Relaxed surfaces of Zn3Y2Pr2Ca (P4/mmm)

Miller indices refer to the conventional cell with roughly a = 3.7 Å, c = 16.3 Å. A slab's termination, or an adsorbate's site, needn't be the most stable one. Unless it was free, the lattice is the bulk crystal's, which may come from another functional.

A (001) slab (1 Ca, 2 Pr, 2 Y and 3 Zn atoms, net moment 0.7 μB), relaxed in r2SCAN with the first 3 atoms held:
8
Lattice="3.6459 0 0 0 3.6459 0 0 0 29.1064" pbc="T T F"
Zn 1.823 1.823 12.668
Y 0 0 14.347
Zn 1.823 1.823 16.078
Ca 1.823 1.823 7.952
Pr 0 0 10.819
Y 0 0 17.794
Zn 1.823 1.823 19.517
Pr 0 0 21.292
